Relaxed crystal structures

KIrO4 (I41/a), relaxed in r2SCAN:
{"group": "I4_1/a", "origin": 2, "cell": {"a": 5.696, "c": 12.559}, "sites": [["K", "4b", 0, 0.25, 0.625], ["Ir", "4a", 0, 0.25, 0.125], ["O", "16f", 0.1294, 0.0292, 0.2039]]}

K4IrO5 (I4), relaxed in r2SCAN:
{"group": "I4", "cell": {"a": 8.039, "c": 5.383}, "sites": [["K", "8c", 0.201, 0.402, 0], ["Ir", "2a", 0, 0, 0.0441], ["O", "8c", 0.225, 0.0735, 0.994], ["O", "2a", 0, 0, 0.3872]]}

Na4IrO5 (I4), relaxed in r2SCAN:
{"group": "I4", "cell": {"a": 7.214, "c": 4.71}, "sites": [["Na", "8c", 0.1984, 0.4032, 0], ["Ir", "2a", 0, 0, 0.0408], ["O", "8c", 0.2516, 0.0798, 0.9942], ["O", "2a", 0, 0, 0.4362]]}

K3IrO5 (P1), relaxed in r2SCAN:
{"group": "P1", "cell": {"a": 5.974, "b": 6.062, "c": 10.233, "alpha": 77.51, "beta": 75.62, "gamma": 62.84}, "sites": [["K", "1a", 0, 0, 0], ["K", "1a", 0.0341, 0.177, 0.6351], ["K", "1a", 0.2183, 0.2538, 0.2636], ["K", "1a", 0.4045, 0.5787, 0.5024], ["K", "1a", 0.5927, 0.653, 0.1099], ["K", "1a", 0.6528, 0.8254, 0.7358], ["Ir", "1a", 0.3424, 0.4074, 0.8767], ["Ir", "1a", 0.8194, 0.9056, 0.3791], ["O", "1a", 0.0822, 0.5078, 0.0162], ["O", "1a", 0.157, 0.7998, 0.2784], ["O", "1a", 0.2229, 0.7371, 0.7837], ["O", "1a", 0.3122, 0.3021, 0.7337], ["O", "1a", 0.4573, 0.0764, 0.9638], ["O", "1a", 0.4828, 0.0073, 0.4778], ["O", "1a", 0.6412, 0.4119, 0.8812], ["O", "1a", 0.7029, 0.9317, 0.2282], ["O", "1a", 0.8358, 0.1704, 0.4224], ["O", "1a", 0.9186, 0.6171, 0.4913]]}

K3IrO5 (P1), no spin, relaxed in r2SCAN:
{"group": "P1", "cell": {"a": 5.936, "b": 6.04, "c": 10.241, "alpha": 77.72, "beta": 75.66, "gamma": 63.03}, "sites": [["K", "1a", 0, 0, 0], ["K", "1a", 0.0326, 0.1747, 0.6366], ["K", "1a", 0.215, 0.2578, 0.2656], ["K", "1a", 0.4039, 0.5774, 0.5023], ["K", "1a", 0.5905, 0.6522, 0.1078], ["K", "1a", 0.6567, 0.8244, 0.7345], ["Ir", "1a", 0.343, 0.4061, 0.8767], ["Ir", "1a", 0.8172, 0.9036, 0.3785], ["O", "1a", 0.0855, 0.5049, 0.0173], ["O", "1a", 0.1589, 0.7967, 0.2783], ["O", "1a", 0.2225, 0.7382, 0.7846], ["O", "1a", 0.3125, 0.3009, 0.7341], ["O", "1a", 0.4622, 0.0726, 0.9627], ["O", "1a", 0.4779, 0.0058, 0.4783], ["O", "1a", 0.644, 0.4109, 0.8798], ["O", "1a", 0.7006, 0.9307, 0.2282], ["O", "1a", 0.837, 0.1639, 0.4254], ["O", "1a", 0.9151, 0.6142, 0.4895]]}

Rb3IrO5 (Cmcm), relaxed in r2SCAN:
{"group": "Cmcm", "cell": {"a": 9.412, "b": 8.347, "c": 8.679}, "sites": [["Rb", "4c", 0, 0.1872, 0.25], ["Rb", "8e", 0.2706, 0, 0], ["Ir", "4c", 0, 0.7368, 0.25], ["O", "4c", 0, 0.5205, 0.25], ["O", "8f", 0, 0.1575, 0.5695], ["O", "8g", 0.2018, 0.7386, 0.25]]}

K12Ir4O17 (Pmm2), relaxed in r2SCAN:
{"group": "Pmm2", "cell": {"a": 8.936, "b": 8.778, "c": 7.449}, "sites": [["K", "1a", 0, 0, 0.59], ["K", "1b", 0, 0.5, 0.9889], ["K", "1c", 0.5, 0, 0.0152], ["K", "1d", 0.5, 0.5, 0.4789], ["K", "4i", 0.2459, 0.2361, 0.2786], ["K", "4i", 0.265, 0.2565, 0.7597], ["Ir", "1a", 0, 0, 0.024], ["Ir", "1d", 0.5, 0.5, 0.0193], ["Ir", "1c", 0.5, 0, 0.5231], ["Ir", "1b", 0, 0.5, 0.5055], ["O", "1a", 0, 0, 0.2612], ["O", "2e", 0.2118, 0, 0.0155], ["O", "2g", 0, 0.1853, 0.9163], ["O", "2f", 0.2919, 0.5, 0.0179], ["O", "2h", 0.5, 0.2902, 0.0208], ["O", "2e", 0.2937, 0, 0.5302], ["O", "2h", 0.5, 0.2107, 0.518], ["O", "2f", 0.208, 0.5, 0.5092], ["O", "2g", 0, 0.2904, 0.503]]}

K6Ir2O9 (Cm), relaxed in r2SCAN:
{"group": "Cm", "cell": {"a": 8.64, "b": 8.995, "c": 7.751, "beta": 90.93}, "sites": [["K", "2a", 0.99, 0, 0.57], ["K", "2a", 0.4879, 0, 0.9803], ["K", "4b", 0.2354, 0.2478, 0.2837], ["K", "4b", 0.2422, 0.2515, 0.7408], ["Ir", "2a", -0.0092, 0, 0.0177], ["Ir", "2a", 0.4907, 0, 0.5083], ["O", "2a", 0.0106, 0, 0.2456], ["O", "2a", 0.1681, 0, 0.897], ["O", "2a", 0.7995, 0, 0.9186], ["O", "4b", -0.0105, 0.2116, 0.0112], ["O", "4b", 0.4907, 0.2059, 0.5174], ["O", "2a", 0.2783, 0, 0.5121], ["O", "2a", 0.703, 0, 0.4914]]}

K6Ir2O9 (Pmmn), relaxed in r2SCAN:
{"group": "Pmmn", "origin": 2, "cell": {"a": 8.612, "b": 8.971, "c": 7.736}, "sites": [["K", "2a", 0.25, 0.25, 0.0705], ["K", "2b", 0.25, 0.75, 0.514], ["K", "8g", 0.0196, 0.0108, 0.7719], ["Ir", "2a", 0.25, 0.25, 0.5044], ["Ir", "2b", 0.25, 0.75, 0.0183], ["O", "2a", 0.25, 0.25, 0.7351], ["O", "4e", 0.25, 0.0382, 0.5022], ["O", "4e", 0.25, 0.5436, 0.0221], ["O", "4f", 0.065, 0.25, 0.3938], ["O", "4f", 0.5366, 0.25, 0.9855]]}

K24Ir8O33 (Fmm2), relaxed in r2SCAN:
{"group": "Fmm2", "cell": {"a": 14.465, "b": 17.876, "c": 17.715}, "sites": [["K", "4a", 0, 0, 0], ["K", "4a", 0, 0, 0.4939], ["K", "8b", 0.25, 0.25, 0.0001], ["K", "8c", 0, 0.2492, 0.7489], ["K", "8d", 0.2318, 0, 0.7523], ["K", "16e", 0.1224, 0.1255, 0.8754], ["K", "16e", 0.1248, 0.1244, 0.6231], ["K", "16e", 0.127, 0.1261, 0.1273], ["K", "16e", 0.1327, 0.1313, 0.3733], ["Ir", "4a", 0, 0, 0.253], ["Ir", "4a", 0, 0, 0.7471], ["Ir", "8b", 0.25, 0.25, 0.2491], ["Ir", "8c", 0, 0.2494, 0.499], ["Ir", "8d", 0.245, 0, 0.0022], ["O", "4a", 0, 0, 0.1506], ["O", "4a", 0, 0, 0.6422], ["O", "4a", 0, 0, 0.8516], ["O", "8b", 0.25, 0.25, 0.1449], ["O", "8b", 0.25, 0.25, 0.3538], ["O", "8c", 0, 0.1034, 0.7474], ["O", "8c", 0, 0.1061, 0.2514], ["O", "8c", 0, 0.1455, 0.4957], ["O", "8c", 0, 0.147, 0.0013], ["O", "8c", 0, 0.2469, 0.6031], ["O", "8c", 0, 0.248, 0.8947], ["O", "8d", 0.1036, 0, 0.3082], ["O", "8d", 0.23, 0, 0.8993], ["O", "8d", 0.2478, 0, 0.6064], ["O", "16e", 0.2436, 0.1469, 0.7494], ["O", "16e", 0.2473, 0.1038, 0.002]]}

K3IrO4 (I4/mmm), relaxed in r2SCAN:
{"group": "I4/mmm", "cell": {"a": 6.299, "c": 7.079}, "sites": [["K", "2b", 0, 0, 0.5], ["K", "4d", 0, 0.5, 0.25], ["Ir", "2a", 0, 0, 0], ["O", "8h", 0.2076, 0.2076, 0]]}

K24Ir8O33 (Fmm2), relaxed in r2SCANh:
{"group": "Fmm2", "cell": {"a": 14.457, "b": 17.835, "c": 17.68}, "sites": [["K", "4a", 0, 0, 0], ["K", "4a", 0, 0, 0.495], ["K", "8b", 0.25, 0.25, 0.0003], ["K", "8c", 0, 0.2492, 0.7492], ["K", "8d", 0.2319, 0, 0.7526], ["K", "16e", 0.1224, 0.1256, 0.8757], ["K", "16e", 0.1248, 0.1244, 0.6234], ["K", "16e", 0.1271, 0.1261, 0.1274], ["K", "16e", 0.1329, 0.1311, 0.3736], ["Ir", "4a", 0, 0, 0.253], ["Ir", "4a", 0, 0, 0.7475], ["Ir", "8b", 0.25, 0.25, 0.2493], ["Ir", "8c", 0, 0.2493, 0.4993], ["Ir", "8d", 0.2449, 0, 0.0024], ["O", "4a", 0, 0, 0.1508], ["O", "4a", 0, 0, 0.643], ["O", "4a", 0, 0, 0.8516], ["O", "8b", 0.25, 0.25, 0.1454], ["O", "8b", 0.25, 0.25, 0.3537], ["O", "8c", 0, 0.1031, 0.7477], ["O", "8c", 0, 0.1057, 0.2513], ["O", "8c", 0, 0.1457, 0.496], ["O", "8c", 0, 0.1474, 0.0015], ["O", "8c", 0, 0.2468, 0.603], ["O", "8c", 0, 0.2482, 0.8953], ["O", "8d", 0.1033, 0, 0.3078], ["O", "8d", 0.229, 0, 0.8999], ["O", "8d", 0.2469, 0, 0.6063], ["O", "16e", 0.2439, 0.1472, 0.7497], ["O", "16e", 0.247, 0.1035, 0.0023]]}

K24Ir8O33 (Cmm2), relaxed in r2SCAN:
{"group": "Cmm2", "cell": {"a": 8.858, "b": 8.923, "c": 29.085}, "sites": [["K", "2b", 0, 0.5, 0.993], ["K", "2a", 0, 0, 0.1496], ["K", "2b", 0, 0.5, 0.2616], ["K", "2a", 0, 0, 0.3847], ["K", "2b", 0, 0.5, 0.5061], ["K", "2a", 0, 0, 0.6281], ["K", "2b", 0, 0.5, 0.7494], ["K", "2a", 0, 0, 0.8772], ["K", "4c", 0.25, 0.25, 0.0769], ["K", "4c", 0.25, 0.25, 0.2], ["K", "4c", 0.25, 0.25, 0.3232], ["K", "4c", 0.25, 0.25, 0.445], ["K", "4c", 0.25, 0.25, 0.5669], ["K", "4c", 0.25, 0.25, 0.6888], ["K", "4c", 0.25, 0.25, 0.8102], ["K", "4c", 0.25, 0.25, 0.9311], ["Ir", "2a", 0, 0, 0.004], ["Ir", "2b", 0, 0.5, 0.1379], ["Ir", "2a", 0, 0, 0.2628], ["Ir", "2b", 0, 0.5, 0.3838], ["Ir", "2a", 0, 0, 0.5058], ["Ir", "2b", 0, 0.5, 0.6276], ["Ir", "2a", 0, 0, 0.7496], ["Ir", "2b", 0, 0.5, 0.8712], ["O", "2a", 0, 0, 0.065], ["O", "4d", 0.1807, 0, 0.9752], ["O", "4e", 0, 0.2132, 0.0029], ["O", "4d", 0.2913, 0, 0.1376], ["O", "4e", 0, 0.2929, 0.1394], ["O", "4d", 0.2086, 0, 0.262], ["O", "4e", 0, 0.2073, 0.2622], ["O", "4d", 0.2914, 0, 0.3838], ["O", "4e", 0, 0.2927, 0.3839], ["O", "4d", 0.2086, 0, 0.5057], ["O", "4e", 0, 0.2073, 0.5057], ["O", "4d", 0.2914, 0, 0.6275], ["O", "4e", 0, 0.2927, 0.6276], ["O", "4d", 0.2086, 0, 0.7493], ["O", "4e", 0, 0.2074, 0.7496], ["O", "4d", 0.2917, 0, 0.8699], ["O", "4e", 0, 0.2925, 0.8723]]}

K24Ir8O33 (Amm2), relaxed in r2SCAN:
{"group": "Amm2", "cell": {"a": 28.92, "b": 8.928, "c": 8.877}, "sites": [["K", "2a", 0, 0, 0.493], ["K", "4c", 0.1371, 0, 1.0027], ["K", "4c", 0.2546, 0, 0.4991], ["K", "4c", 0.3777, 0, 0.0003], ["K", "2b", 0.5, 0, 0.5], ["K", "8f", 0.0702, 0.2565, 0.247], ["K", "8f", 0.1934, 0.2506, 0.251], ["K", "8f", 0.3164, 0.2502, 0.2498], ["K", "8f", 0.4388, 0.2501, 0.2502], ["Ir", "2a", 0, 0, -0.0096], ["Ir", "4c", 0.1316, 0, 0.5015], ["Ir", "4c", 0.2554, 0, -0.0003], ["Ir", "4c", 0.3775, 0, 0.5002], ["Ir", "2b", 0.5, 0, 0.0001], ["O", "2a", 0, 0, 0.7861], ["O", "4c", 0.0522, 0, 0.0988], ["O", "4d", 0, 0.2129, -0.0141], ["O", "4c", 0.1378, 0, 0.2953], ["O", "4c", 0.127, 0, 0.71], ["O", "8f", 0.1317, 0.2071, 0.5018], ["O", "4c", 0.2567, 0, 0.2076], ["O", "4c", 0.2538, 0, 0.7913], ["O", "8f", 0.2551, 0.2072, -0.0004], ["O", "4c", 0.3779, 0, 0.292], ["O", "4c", 0.3772, 0, 0.7085], ["O", "8f", 0.3775, 0.2072, 0.5002], ["O", "2b", 0.5, 0, 0.2083], ["O", "2b", 0.5, 0, 0.7918], ["O", "4e", 0.5, 0.2072, 0.0001]]}

K6Ir2O9 (Pmmn), relaxed in r2SCANh:
{"group": "Pmmn", "origin": 2, "cell": {"a": 8.594, "b": 8.949, "c": 7.741}, "sites": [["K", "2a", 0.25, 0.25, 0.0695], ["K", "2b", 0.25, 0.75, 0.5136], ["K", "8g", 0.0198, 0.0104, 0.7725], ["Ir", "2a", 0.25, 0.25, 0.5042], ["Ir", "2b", 0.25, 0.75, 0.0187], ["O", "2a", 0.25, 0.25, 0.7337], ["O", "4e", 0.25, 0.0392, 0.5023], ["O", "4e", 0.25, 0.5441, 0.0222], ["O", "4f", 0.0658, 0.25, 0.3935], ["O", "4f", 0.5372, 0.25, 0.9847]]}

K6Ir2O9 (Cmcm), relaxed in r2SCAN:
{"group": "Cmcm", "cell": {"a": 9.28, "b": 8.232, "c": 15.724}, "sites": [["K", "4a", 0, 0, 0], ["K", "4c", 0, 0.4896, 0.25], ["K", "16h", 0.2603, 0.2568, 0.1235], ["Ir", "4c", 0, 1.0201, 0.25], ["Ir", "4b", 0, 0.5, 0], ["O", "4c", 0, 0.8022, 0.25], ["O", "8f", 0, 0.137, 0.1535], ["O", "8g", 0.2059, 1.0163, 0.25], ["O", "8f", 0, 0.2995, 0.9487], ["O", "8e", 0.2993, 0, 0]]}

K6Ir2O9 (P21/c), relaxed in r2SCAN:
{"group": "P2_1/c", "cell": {"a": 6.192, "b": 15.987, "c": 12.17, "beta": 96.9}, "sites": [["K", "4e", 0.5489, 0.007, 0.2727], ["K", "4e", 1.0012, 0.268, 0.998], ["K", "4e", 0.496, 0.1111, -0.0065], ["K", "4e", 0.5003, 0.1313, 0.5169], ["K", "4e", -0.0261, 0.1181, 0.759], ["K", "4e", 0.0325, 0.1206, 0.24], ["Ir", "4e", 0.5154, 0.2431, 0.2522], ["Ir", "2a", 0, 0, 0], ["Ir", "2c", 0, 0, 0.5], ["O", "4e", 0.3164, 0.2102, 0.1414], ["O", "4e", 0.5558, 0.3525, 0.279], ["O", "4e", 0.6805, 0.168, 0.3363], ["O", "4e", 0.3033, 0.2402, 0.3531], ["O", "4e", 0.7278, 0.2459, 0.1511], ["O", "4e", 0.2321, 0.0081, 0.1091], ["O", "4e", 0.809, 0.0031, 0.1068], ["O", "4e", 0.143, 0.0837, 0.5841], ["O", "4e", 0.7833, -0.0013, 0.5932]]}
